Relaxed surfaces of Y3Ge6N11 (P4bm)

Miller indices refer to the conventional cell with roughly a = 10.4 Å, c = 5.2 Å. A slab's termination, or an adsorbate's site, needn't be the most stable one. Unless it was free, the lattice is the bulk crystal's, which may come from another functional.

A (100) slab with CO added as an adsorbate (1 C, 24 Ge, 44 N, 1 O and 12 Y atoms), relaxed in r2SCAN with the first 40 atoms held:
82
Lattice="10.2131 0 0 0 10.26 0 0 0 24.787" pbc="T T F"
N 0.935 5.958 6.591
N 6.042 5.958 6.591
Ge 2.632 5.674 6.768
Ge 7.738 5.674 6.768
N 3.528 4.194 6.894
N 8.635 4.194 6.894
Y 0.353 7.947 7.108
Y 5.46 7.947 7.108
N 3.53 1.139 7.212
N 8.637 1.139 7.212
Ge 0.133 1.179 7.559
Ge 5.24 1.179 7.559
N 3.521 7.056 7.658
N 8.628 7.056 7.658
Ge 2.834 2.736 7.786
Ge 7.94 2.736 7.786
N 1.026 2.639 8.138
N 6.132 2.639 8.138
N 0.802 9.926 8.299
N 5.909 9.926 8.299
Y 5.096 4.873 8.533
Y 10.203 4.873 8.533
N 3.619 3.247 9.395
N 8.725 3.247 9.395
Ge 2.874 7.255 9.398
Ge 7.981 7.255 9.398
N 1.037 7.308 9.457
N 6.143 7.308 9.457
Ge 0.407 9.019 9.819
Ge 5.513 9.019 9.819
N 3.709 8.728 10.111
N 8.816 8.728 10.111
Y 0.041 1.872 10.45
Y 5.148 1.872 10.45
N 3.619 5.947 10.461
N 8.725 5.947 10.461
Ge 2.874 4.31 10.704
Ge 7.981 4.31 10.704
N 1.037 4.251 10.757
N 6.143 4.251 10.757
N 1.039 9.463 11.484
N 6.133 9.519 11.478
Ge 2.885 9.367 11.635
Ge 7.97 9.474 11.594
Y 0.066 7.054 11.754
N 8.719 0.843 11.977
Y 5.227 6.952 11.997
N 3.648 0.702 12.072
N 3.722 3.498 12.13
N 8.809 3.637 12.193
Ge 5.498 3.93 12.418
Ge 0.386 3.942 12.453
N 8.672 8.294 12.803
N 1.027 2.248 12.924
N 3.493 8.104 12.859
Ge 2.88 2.104 12.961
Ge 8.002 2.21 13.005
N 6.147 2.279 12.985
N 5.563 5.229 13.602
Y 10.197 10.128 13.723
Y 5.159 9.973 13.835
N 0.683 5.015 13.878
N 0.848 7.885 14.215
N 6.078 7.841 14.275
Ge 2.65 7.982 14.459
Ge 7.866 8.127 14.454
Ge 10.091 6.417 14.659
N 3.385 2.135 14.775
N 8.652 2.232 14.762
Ge 6.107 6.122 15.145
Y 0.582 2.943 15.236
Y 5.411 3.014 15.161
N 8.418 6.503 15.167
N 8.546 9.619 15.215
N 3.443 9.402 15.272
N 3.112 6.445 15.516
Ge 2.589 0.642 15.565
Ge 7.716 0.848 15.564
N 0.881 0.858 15.733
N 5.994 1.034 15.745
C 2.529 5.538 16.01
O 1.99 4.603 16.538

A (100) slab (24 Ge, 44 N and 12 Y atoms), relaxed in r2SCAN with the first 40 atoms held:
80
Lattice="10.2131 0 0 0 10.26 0 0 0 24.787" pbc="T T F"
N 0.935 5.958 6.591
N 6.042 5.958 6.591
Ge 2.632 5.674 6.768
Ge 7.738 5.674 6.768
N 3.528 4.194 6.894
N 8.635 4.194 6.894
Y 0.353 7.947 7.108
Y 5.46 7.947 7.108
N 3.53 1.139 7.212
N 8.637 1.139 7.212
Ge 0.133 1.179 7.559
Ge 5.24 1.179 7.559
N 3.521 7.056 7.658
N 8.628 7.056 7.658
Ge 2.834 2.736 7.786
Ge 7.94 2.736 7.786
N 1.026 2.639 8.138
N 6.132 2.639 8.138
N 0.802 9.926 8.299
N 5.909 9.926 8.299
Y 5.096 4.873 8.533
Y 10.203 4.873 8.533
N 3.619 3.247 9.395
N 8.725 3.247 9.395
Ge 2.874 7.255 9.398
Ge 7.981 7.255 9.398
N 1.037 7.308 9.457
N 6.143 7.308 9.457
Ge 0.407 9.019 9.819
Ge 5.513 9.019 9.819
N 3.709 8.728 10.111
N 8.816 8.728 10.111
Y 0.041 1.872 10.45
Y 5.148 1.872 10.45
N 3.619 5.947 10.461
N 8.725 5.947 10.461
Ge 2.874 4.31 10.704
Ge 7.981 4.31 10.704
N 1.037 4.251 10.757
N 6.143 4.251 10.757
N 1.035 9.426 11.485
N 6.142 9.429 11.485
Ge 2.877 9.392 11.627
Ge 7.984 9.394 11.626
Y 0.104 7.019 11.752
Y 5.211 7.018 11.751
N 3.629 0.756 11.972
N 8.737 0.756 11.971
N 3.726 3.562 12.168
N 8.832 3.562 12.168
Ge 0.416 3.902 12.484
Ge 5.523 3.902 12.484
N 3.573 8.165 12.792
N 8.679 8.168 12.794
N 1.028 2.185 12.887
N 6.135 2.184 12.887
Ge 2.883 2.119 12.958
Ge 7.989 2.119 12.958
Y 0.001 9.952 13.74
Y 5.108 9.952 13.739
N 0.768 4.79 14.017
N 5.875 4.791 14.016
N 0.983 7.739 14.096
N 6.09 7.739 14.097
Ge 2.793 7.799 14.444
Ge 7.9 7.799 14.445
N 3.454 2.02 14.734
N 8.563 2.017 14.734
Ge 0.066 6.302 14.703
Ge 5.172 6.303 14.702
Y 0.372 2.796 15.204
Y 5.477 2.797 15.205
N 3.493 6.269 15.167
N 8.599 6.269 15.166
N 3.454 9.337 15.212
N 8.561 9.337 15.215
Ge 2.595 0.553 15.504
Ge 7.701 0.552 15.504
N 0.886 0.768 15.693
N 5.991 0.768 15.692

A (110) slab (24 Ge, 44 N and 12 Y atoms), relaxed in r2SCAN with the first 30 atoms held:
80
Lattice="5.1075 0 0 0 14.5214 0 0 0 28.3624" pbc="T T F"
N 3.622 8.025 11.719
Ge 0.415 10.891 11.691
N 3.622 13.757 11.719
Ge 2.879 0.907 11.907
Ge 2.879 6.353 11.907
N 1.046 0.913 11.993
N 1.046 6.347 11.993
N 3.73 1.409 13.452
Ge 0.415 1.87 13.452
N 0.635 3.63 13.452
Ge 0.415 5.391 13.452
N 3.73 5.851 13.452
Y 0.012 8.225 13.452
N 0.635 10.891 13.452
Y 0.012 13.557 13.452
N 1.046 0.913 14.911
N 1.046 6.347 14.911
Ge 2.879 0.907 14.997
Ge 2.879 6.353 14.997
N 3.622 8.025 15.185
Ge 0.415 10.891 15.212
N 3.622 13.757 15.185
N 3.73 10.891 15.673
Y 0.012 3.63 16.118
Ge 2.879 9.346 16.175
N 1.046 9.432 16.169
N 1.046 12.35 16.169
Ge 2.879 12.436 16.175
N 3.622 1.897 16.317
N 3.622 5.363 16.317
N 0.936 8.765 7.924
N 0.936 13.017 7.924
Ge 0.289 3.63 8.105
Ge 2.593 8.279 8.053
Ge 2.593 13.503 8.053
N 3.445 0.542 8.174
N 3.593 3.63 8.228
N 3.445 6.718 8.174
Y 0.289 10.891 8.702
Ge 2.816 2.04 8.924
N 0.969 2.183 8.947
N 0.969 5.077 8.947
Ge 2.816 5.221 8.924
N 3.636 9.339 9.115
N 3.636 12.443 9.115
Y 5.085 7.414 9.695
Y 5.085 14.368 9.695
N 3.548 2.02 10.624
N 3.548 5.241 10.624
Ge 2.889 9.412 10.806
Ge 2.889 12.37 10.806
Y 0.03 3.63 10.9
N 1.049 9.393 10.88
N 1.049 12.389 10.88
N 3.657 10.891 11.564
Y 0.006 0.022 16.964
Y 0.006 7.239 16.964
N 3.655 9.097 17.921
Y 5.092 10.891 17.946
N 3.655 12.686 17.921
Ge 2.889 2.087 17.976
Ge 2.889 5.173 17.976
N 1.054 2.113 18.054
N 1.054 5.148 18.054
N 3.75 3.63 18.392
N 3.705 0.83 18.986
Ge 0.423 3.63 18.981
N 3.705 6.431 18.986
Ge 3.091 8.119 19.389
Ge 3.091 13.663 19.389
N 1.302 7.994 19.649
N 1.302 13.788 19.649
N 0.669 10.891 20.149
Y 0.192 1.188 20.42
Y 0.192 6.073 20.42
Ge 0.353 9.19 20.621
Ge 0.353 12.592 20.621
N 0.466 3.63 20.751
N 4.002 8.255 21.028
N 4.002 13.527 21.028

A (101) slab (36 Ge, 66 N and 18 Y atoms), relaxed in r2SCAN with the first 53 atoms held:
120
Lattice="10.2682 0 0 0 11.4683 0 0 0 29.6685" pbc="T T F"
N 2.181 4.219 11.921
N 7.016 10.042 11.901
Y 1.885 1.646 12.045
Ge 0.833 7.726 12.223
N 1.57 9.401 12.341
N 4.333 9.074 12.383
N 9.379 3.063 12.496
Ge 9.023 1.252 12.692
N 4.244 2.372 12.84
Ge 8.152 6.577 12.795
Y 5.134 11.42 12.872
N 9.467 7.848 12.992
N 6.705 7.617 13.228
N 0 0.235 13.443
N 7.315 1.215 13.415
Ge 2.116 5.086 13.537
N 1.882 6.88 13.474
Y 8.383 9.738 13.725
Ge 1.245 10.491 13.801
Ge 9.435 3.937 14.108
N 8.386 5.445 14.187
N 2.953 11.09 14.208
Y 3.249 8.517 14.332
Ge 4.301 3.13 14.51
N 3.564 4.805 14.627
N 0.801 4.477 14.669
N 6.024 9.934 14.783
Ge 6.379 8.124 14.978
Ge 7.25 1.981 15.081
N 0.89 9.243 15.126
Y 0 6.823 15.159
N 5.935 3.251 15.279
N 8.698 3.02 15.515
N 5.134 7.107 15.729
N 8.087 8.087 15.702
Ge 3.018 0.489 15.823
N 3.252 2.283 15.76
Y 7.019 5.141 16.011
Ge 3.889 5.894 16.087
Ge 5.967 10.808 16.395
N 7.016 0.848 16.474
N 2.181 6.494 16.494
Y 1.885 3.921 16.618
Ge 0.833 10.001 16.796
N 1.57 0.208 16.914
N 4.333 11.349 16.956
N 9.379 5.337 17.069
Ge 9.023 3.527 17.265
Y 5.134 2.226 17.446
N 4.244 4.646 17.413
Ge 8.152 8.852 17.368
N 9.467 10.122 17.565
N 6.705 9.891 17.801
N 2.084 7.142 7.81
Ge 1.044 5.72 7.852
N 9.799 0.653 8.035
N 9.529 5.776 8.028
Ge 8.187 4.625 8.376
N 10.019 8.905 8.405
Ge 9.265 10.503 8.401
N 6.799 5.715 8.571
Ge 2.089 2.75 8.903
N 1.978 4.583 8.862
N 7.647 9.999 9.033
Ge 1.283 8.28 9.054
Y 8.211 7.657 9.157
Ge 9.498 1.674 9.475
N 8.476 3.252 9.47
Y 3.504 6.687 9.558
N 2.918 8.872 9.629
Ge 4.293 0.955 10.105
N 3.555 2.58 10.065
N 0.797 2.293 10.166
N 5.766 7.494 10.292
Ge 6.433 5.792 10.402
Ge 7.31 11.064 10.445
N 5.992 0.918 10.49
N 0.941 6.996 10.511
Y 0.138 4.608 10.656
N 8.641 0.829 10.908
N 8.175 5.887 11.088
N 3.223 11.466 11.146
N 5.496 4.511 11.249
Ge 3.018 9.642 11.233
Y 7.097 2.849 11.389
Ge 3.937 3.684 11.535
Ge 5.941 8.506 11.806
N 0.327 2.827 17.856
N 1.948 9.206 18.024
Ge 2.081 7.414 18.084
N 7.476 3.192 18.208
Y 8.375 0.502 18.404
Ge 1.121 1.295 18.391
N 7.936 7.464 18.503
Ge 9.264 6.203 18.684
N 2.948 1.734 18.882
Y 3.29 10.762 18.889
Ge 4.248 5.352 19.09
N 0.541 7.053 19.072
N 3.419 6.956 19.288
N 0.342 0.206 19.575
N 6.356 0.547 19.667
Ge 6.391 10.097 19.673
Ge 7.456 4.111 19.842
N 5.905 5.188 19.821
Y 0.142 9.471 19.873
N 4.734 9.558 20.149
N 8.691 5.416 20.261
Ge 3.197 2.67 20.368
N 7.954 9.378 20.356
N 3.092 4.475 20.457
Y 6.984 7.173 20.534
Y 1.585 6.31 20.84
Ge 3.867 8.112 20.892
Ge 6.023 1.731 20.964
N 2.051 8.411 21.171
N 7.009 3.155 21.362
N 4.403 2.249 21.614
Y 5.072 4.657 21.848
N 4.92 6.891 21.782

A (310) slab (48 Ge, 88 N and 24 Y atoms), relaxed in r2SCAN with the first 56 atoms held:
160
Lattice="5.1075 0 0 0 32.4708 0 0 0 28.1574" pbc="T T F"
N 3.73 0.63 11.89
Y 0.012 21.968 11.959
N 3.73 6.131 12.158
Y 0.012 16.667 12.289
Ge 0.415 6.543 12.364
N 1.046 19.637 12.424
Ge 2.879 19.604 12.503
N 3.622 3.412 12.735
N 3.622 27.691 12.883
N 1.046 1.713 12.987
Ge 2.879 1.788 13.03
Ge 2.879 11.244 12.987
N 1.046 11.2 13.061
N 3.622 30.579 13.06
N 1.046 5.035 13.241
N 0.635 8.118 13.151
N 3.622 18.127 13.242
N 0.635 24.353 13.151
Ge 2.879 4.991 13.315
Ge 2.879 14.448 13.272
N 1.046 14.522 13.315
N 3.622 21.015 13.419
N 3.622 12.824 13.566
Ge 2.879 29.103 13.798
Ge 0.415 9.692 13.938
N 1.046 29.069 13.878
Y 0.012 32.04 14.013
N 3.73 10.104 14.144
Y 0.012 26.738 14.343
N 3.73 15.605 14.412
N 3.622 1.208 14.61
N 1.046 17.132 14.62
Ge 2.879 17.211 14.653
Ge 0.415 23.566 14.726
Y 5.105 3.247 14.774
Ge 0.415 15.399 14.823
Y 5.105 19.482 14.774
N 3.622 5.286 14.939
N 1.046 21.833 14.929
Ge 2.879 21.754 14.896
N 3.73 23.36 15.137
Y 0.012 12.227 15.206
N 3.73 28.861 15.405
Y 0.012 6.925 15.536
Ge 0.415 29.273 15.611
N 1.046 9.895 15.671
Ge 2.879 9.862 15.75
N 3.622 26.141 15.982
N 3.622 17.95 16.13
Ge 2.879 1.503 16.234
N 1.046 24.443 16.234
N 1.046 1.459 16.308
N 3.622 20.838 16.307
Ge 2.879 24.517 16.277
N 0.635 14.612 16.398
N 0.635 30.847 16.398
N 3.609 29.092 7.681
N 3.608 2.456 7.764
Ge 0.45 10.397 7.88
N 1.034 4.202 8.107
Ge 2.976 8.51 8.15
Y 0.288 13.29 8.274
N 3.919 24.963 8.392
Y 4.876 30.65 8.377
Ge 0.095 2.693 8.511
Ge 2.742 3.835 8.46
N 1.099 8.741 8.548
N 4.008 15.547 8.454
N 3.366 22.02 8.459
Y 0.219 23.138 8.496
Y 4.659 27.236 8.491
Y 0.16 6.531 8.587
N 3.759 10.222 8.59
Ge 0.314 16.259 9.249
N 0.856 29.045 9.299
Ge 2.635 29.177 9.268
N 3.659 4.94 9.536
N 3.657 13.031 9.476
Ge 2.877 11.385 9.726
N 1.043 11.528 9.654
N 1.277 14.775 9.669
Ge 2.766 20.927 9.734
N 3.704 7.791 9.82
N 0.981 20.88 9.832
Ge 3.08 14.734 9.874
Ge 2.98 24.39 9.864
N 0.728 2.055 10.05
N 3.671 22.617 10.012
N 3.478 30.688 10.068
N 1.169 24.126 10.224
N 3.446 27.794 10.166
N 0.715 17.609 10.298
N 1.093 6.283 10.649
Ge 2.924 6.351 10.55
Y 0.059 9.355 10.633
Ge 0.394 19.369 10.672
N 3.692 19.789 10.826
Y 0.142 3.934 11.319
Ge 0.41 0.824 11.416
N 3.62 10.935 11.358
N 3.633 25.165 11.385
Ge 0.378 25.169 11.548
Y 5.105 12.881 11.613
N 3.67 14.988 11.605
Ge 2.807 26.821 11.557
Y 5.086 29.086 11.57
Ge 2.881 31.463 11.606
N 1.002 26.858 11.725
N 1.047 31.599 11.68
N 1.018 4.827 16.439
N 3.584 8.348 16.412
N 1.04 27.744 16.442
Ge 2.842 4.709 16.526
Ge 2.863 27.733 16.548
N 3.611 11.259 16.724
N 3.636 3.089 16.768
Ge 2.854 19.401 17.031
N 1.038 19.225 17.165
Ge 0.445 32.39 17.216
Y 0.104 22.483 17.321
N 3.697 0.391 17.527
Y 0.049 17.124 17.574
N 3.677 5.878 17.69
N 0.983 7.35 17.747
Ge 2.797 7.465 17.85
Y 0.061 9.535 17.938
Ge 0.338 13.803 17.949
N 3.556 23.892 17.91
N 0.964 12.056 18.009
Ge 0.373 5.593 18.113
Ge 2.822 12.039 18.144
Y 5.07 26.11 18.109
N 3.623 28.108 18.178
N 3.631 13.702 18.295
Y 0.068 2.496 18.431
N 3.749 19.107 18.68
N 3.476 1.011 18.833
Ge 0.416 19.69 18.927
Y 0.076 29.716 18.883
N 0.87 32.176 18.977
N 3.452 8.581 19.136
Ge 2.689 14.92 19.187
N 0.721 4.343 19.304
N 3.579 16.419 19.293
N 0.619 21.407 19.27
N 0.884 24.086 19.345
Ge 2.605 24.452 19.333
Ge 2.614 31.922 19.342
N 0.998 14.542 19.514
Ge 2.73 17.954 19.611
Ge 2.569 27.508 19.551
N 0.868 27.771 19.633
N 1.009 18.155 19.794
N 3.421 25.937 19.84
N 3.259 30.393 19.831
N 3.325 11.455 19.871
Ge 2.551 9.769 20.023
N 0.826 9.959 20.227
Y 0.372 12.026 20.297
Ge 0.13 22.757 20.437

A (100) slab (24 Ge, 44 N and 12 Y atoms), relaxed in r2SCAN with the first 50 atoms held:
80
Lattice="5.1075 0 0 0 10.2682 0 0 0 35.0645" pbc="T T F"
N 3.73 6.705 11.402
Y 0.012 3.249 11.716
N 3.622 9.467 11.714
Ge 2.879 0.833 11.947
N 1.046 0.89 12.012
N 1.046 6.024 12.784
Ge 2.879 5.967 12.849
N 3.622 4.333 13.083
Y 0.012 8.383 13.08
N 3.73 1.57 13.395
Ge 0.415 1.245 13.72
N 1.046 2.953 14.076
Ge 2.879 3.018 14.132
N 3.622 7.016 14.164
N 0.635 0 14.965
Y 5.105 5.134 14.965
N 3.622 3.252 15.766
Ge 2.879 7.25 15.798
N 1.046 7.315 15.855
Ge 0.415 9.023 16.21
N 3.73 8.698 16.536
N 3.622 5.935 16.848
Y 0.012 1.885 16.851
N 1.046 4.244 17.146
Ge 2.879 4.301 17.081
N 1.046 9.379 17.918
Ge 2.879 9.435 17.983
N 3.622 0.801 18.217
Y 0.012 7.019 18.214
N 3.73 3.564 18.529
Ge 0.415 3.889 18.854
N 1.046 2.181 19.21
Ge 2.879 2.116 19.266
N 3.622 8.386 19.298
Y 5.105 0 20.099
N 0.635 5.134 20.099
N 3.622 1.882 20.9
Ge 2.879 8.152 20.932
N 1.046 8.087 20.989
Ge 0.415 6.379 21.344
N 3.73 6.705 21.67
Y 0.012 3.249 21.985
N 3.622 9.467 21.982
Ge 2.879 0.833 22.216
N 1.046 0.89 22.28
N 1.046 6.024 23.052
Ge 2.879 5.967 23.117
Y 0.012 8.383 23.348
N 3.622 4.333 23.351
N 3.73 1.57 23.663
N 0.927 9.497 7.857
Ge 2.628 9.751 8.037
N 3.512 0.961 8.22
N 3.504 4.019 8.441
Y 0.376 7.489 8.361
Ge 0.101 3.97 8.806
N 3.515 8.342 8.885
Ge 2.81 2.442 9.066
N 0.997 2.516 9.386
N 0.787 5.483 9.524
Y 0 0.312 9.797
Ge 2.89 8.161 10.63
N 3.574 2 10.703
N 1.034 8.082 10.662
Ge 0.424 6.359 11.061
Ge 0.424 1.225 24.004
N 1.034 2.948 24.403
Ge 2.89 3.027 24.435
N 3.574 7.134 24.362
Y 0 5.446 25.268
N 0.787 0.349 25.541
N 0.997 7.651 25.679
Ge 2.81 7.576 25.999
N 3.515 3.208 26.179
Ge 0.101 9.104 26.258
N 3.504 9.153 26.624
Y 0.376 2.355 26.703
N 3.512 6.095 26.844
Ge 2.628 4.617 27.028
N 0.927 4.363 27.207
